Relaxed surfaces of Nb4AlGeC2 (P-6m2)

Miller indices refer to the conventional cell with roughly a = 3.2 Å, c = 13.3 Å. A slab's termination, or an adsorbate's site, needn't be the most stable one. Unless it was free, the lattice is the bulk crystal's, which may come from another functional.

A (0001) slab with Ge beyond the crystal's formula (AlC2Ge2Nb4), relaxed in r2SCAN:
9
Lattice="3.1786 0 0 -1.5893 2.7528 0 0 0 27.9996" pbc="T T F"
Ge 0 1.835 7.124
Nb 0 0 9.372
C 1.589 0.918 10.571
Nb 0 1.835 11.793
Al 0 0 14
Nb 0 1.835 16.207
C 1.589 0.918 17.429
Nb 0 0 18.627
Ge 0 1.835 20.876

A (0001) slab with Al beyond the crystal's formula (Al2C2GeNb4), relaxed in r2SCAN:
9
Lattice="3.1786 0 0 -1.5893 2.7528 0 0 0 27.9996" pbc="T T F"
Al 0 0 7.401
Nb 0 1.835 9.571
C 1.589 0.918 10.771
Nb 0 0 11.989
Ge 0 1.835 14
Nb 0 0 16.011
C 1.589 0.918 17.228
Nb 0 1.835 18.429
Al 0 0 20.599
